Relaxed surfaces of HS3Cd3Cl (C2/c)

Miller indices refer to the conventional cell with roughly a = 5.9 Å, b = 5.9 Å, c = 44.2 Å, beta = 96.5°. A slab's termination, or an adsorbate's site, needn't be the most stable one. Unless it was free, the lattice is the bulk crystal's, which may come from another functional.

A (001) slab (12 Cd, 4 Cl, 4 H and 12 S atoms), relaxed in r2SCAN+rVV10:
32
Lattice="4.129 0 0 0.0001 4.129 0 0 0 56.5231" pbc="T T F"
Cl 3.396 1.631 7.161
Cd 3.396 3.696 8.576
S 1.332 3.695 10.028
Cd 1.331 1.629 11.493
S 3.396 1.639 12.961
Cd 3.396 3.71 14.426
S 1.331 3.552 15.908
H 1.331 0.706 16.323
H 3.396 4.02 18.105
S 3.396 1.174 18.52
Cd 1.331 1.017 20.002
S 1.331 3.088 21.467
Cd 3.396 3.098 22.934
S 3.395 1.032 24.398
Cd 1.331 1.032 25.847
Cl 1.332 3.096 27.246
Cl 3.396 1.031 29.277
Cd 1.331 1.032 30.676
S 1.331 3.097 32.125
Cd 3.394 3.096 33.589
S 3.404 1.032 35.057
Cd 1.346 1.032 36.522
S 1.189 3.096 38.003
H 2.472 3.096 38.418
H 1.657 1.032 40.2
S 2.94 1.032 40.615
Cd 2.782 3.096 42.097
S 0.724 3.096 43.562
Cd 0.734 1.032 45.03
S 2.797 1.031 46.495
Cd 2.796 3.096 47.947
Cl 0.732 3.096 49.363

A (001) slab (12 Cd, 4 Cl, 4 H and 12 S atoms), relaxed in r2SCAN+rVV10:
32
Lattice="4.129 0 0 0.0001 4.129 0 0 0 56.7809" pbc="T T F"
H 3.392 4.109 7.047
S 3.392 1.226 7.56
Cd 1.327 0.997 9.041
S 1.328 3.075 10.509
Cd 3.392 3.093 11.978
S 3.392 1.027 13.444
Cd 1.326 1.027 14.893
Cl 1.342 3.092 16.294
Cl 3.405 1.027 18.343
Cd 1.341 1.033 19.744
S 1.339 3.097 21.193
Cd 3.403 3.097 22.659
S 3.413 1.033 24.127
Cd 1.356 1.033 25.593
S 1.194 3.097 27.077
H 2.477 3.097 27.491
H 1.652 1.032 29.289
S 2.935 1.032 29.704
Cd 2.773 3.096 31.188
S 0.717 3.096 32.654
Cd 0.726 1.032 34.122
S 2.79 1.032 35.587
Cd 2.788 3.096 37.037
Cl 0.724 3.102 38.438
Cl 2.787 1.037 40.487
Cd 2.803 3.102 41.888
S 0.737 3.102 43.337
Cd 0.737 1.036 44.803
S 2.801 1.054 46.271
Cd 2.802 3.132 47.74
S 0.737 2.903 49.221
H 0.737 0.02 49.734

A (001) slab (24 Cd, 8 Cl, 8 H and 24 S atoms), relaxed in r2SCAN+rVV10 with the first 32 atoms held:
64
Lattice="4.129 0 0 0.0001 4.129 0 0 0 100.7004" pbc="T T F"
Cl 3.398 1.029 29.279
Cd 1.333 1.032 30.677
S 1.332 3.096 32.125
Cd 3.396 3.095 33.589
S 3.405 1.031 35.055
Cd 1.347 1.032 36.519
S 1.192 3.097 37.999
H 2.472 3.096 38.418
H 1.657 1.032 40.194
S 2.937 1.032 40.613
Cd 2.782 3.097 42.093
S 0.724 3.098 43.557
Cd 0.733 1.034 45.023
S 2.797 1.033 46.487
Cd 2.796 3.097 47.935
Cl 0.732 3.1 49.333
Cl 2.795 1.035 51.367
Cd 2.798 3.099 52.765
S 0.733 3.098 54.214
Cd 0.732 1.033 55.677
S 2.797 1.042 57.143
Cd 2.798 3.113 58.608
S 0.734 2.958 60.088
H 0.733 0.109 60.506
H 2.799 3.423 62.283
S 2.798 0.574 62.701
Cd 0.734 0.419 64.181
S 0.735 2.49 65.646
Cd 2.8 2.499 67.112
S 2.799 0.434 68.575
Cd 0.734 0.433 70.024
Cl 0.737 2.497 71.422
Cl 3.396 1.631 7.161
Cd 3.396 3.696 8.576
S 1.332 3.695 10.028
Cd 1.331 1.629 11.493
S 3.396 1.639 12.961
Cd 3.396 3.71 14.426
S 1.331 3.552 15.908
H 1.331 0.706 16.323
H 3.396 4.02 18.105
S 3.396 1.174 18.52
Cd 1.331 1.017 20.002
S 1.331 3.088 21.467
Cd 3.396 3.098 22.934
S 3.395 1.032 24.398
Cd 1.331 1.032 25.847
Cl 1.332 3.096 27.246
Cl 2.799 0.434 73.454
Cd 0.734 0.435 74.853
S 0.734 2.5 76.302
Cd 2.797 2.499 77.767
S 2.807 0.435 79.234
Cd 0.749 0.435 80.699
S 0.592 2.499 82.18
H 1.875 2.499 82.595
H 1.06 0.435 84.377
S 2.343 0.435 84.792
Cd 2.185 2.499 86.274
S 0.127 2.499 87.739
Cd 0.137 0.435 89.207
S 2.2 0.434 90.673
Cd 2.199 2.499 92.124
Cl 0.135 2.499 93.54

A (001) slab (24 Cd, 8 Cl, 8 H and 24 S atoms), relaxed in r2SCAN+rVV10 with the first 34 atoms held:
64
Lattice="4.129 0 0 0.0001 4.129 0 0 0 100.9581" pbc="T T F"
H 2.472 3.096 27.502
H 1.657 1.032 29.279
S 2.937 1.032 29.697
Cd 2.782 3.097 31.177
S 0.724 3.098 32.642
Cd 0.733 1.034 34.108
S 2.797 1.033 35.571
Cd 2.796 3.097 37.019
Cl 0.732 3.1 38.418
Cl 2.795 1.035 40.452
Cd 2.798 3.099 41.85
S 0.733 3.098 43.298
Cd 0.732 1.033 44.762
S 2.797 1.042 46.228
Cd 2.798 3.113 47.692
S 0.734 2.958 49.172
H 0.733 0.109 49.591
H 2.799 3.423 51.367
S 2.798 0.574 51.786
Cd 0.734 0.419 53.266
S 0.735 2.49 54.73
Cd 2.8 2.499 56.196
S 2.799 0.434 57.66
Cd 0.734 0.433 59.108
Cl 0.737 2.497 60.506
Cl 2.801 0.432 62.54
Cd 0.736 0.435 63.939
S 0.735 2.499 65.387
Cd 2.799 2.498 66.85
S 2.808 0.434 68.316
Cd 0.75 0.435 69.781
S 0.595 2.5 71.261
H 1.875 2.499 71.679
H 1.06 0.435 73.456
H 3.397 4.099 7.076
S 3.397 1.217 7.585
Cd 1.332 0.989 9.067
S 1.332 3.066 10.535
Cd 3.396 3.084 12.004
S 3.396 1.019 13.469
Cd 1.331 1.017 14.919
Cl 1.33 3.082 16.319
Cl 3.395 1.02 18.359
Cd 1.331 1.029 19.758
S 1.33 3.093 21.208
Cd 3.394 3.093 22.673
S 3.403 1.029 24.14
Cd 1.346 1.031 25.606
S 1.189 3.096 27.087
S 2.343 0.436 73.871
Cd 2.187 2.501 75.353
S 0.129 2.503 76.818
Cd 0.138 0.439 78.285
S 2.202 0.439 79.75
Cd 2.201 2.503 81.2
Cl 0.137 2.512 82.6
Cl 2.202 0.45 84.639
Cd 2.201 2.515 86.039
S 0.136 2.513 87.489
Cd 0.136 0.448 88.954
S 2.2 0.466 90.423
Cd 2.2 2.543 91.891
S 0.135 2.315 93.373
H 0.135 3.561 93.882
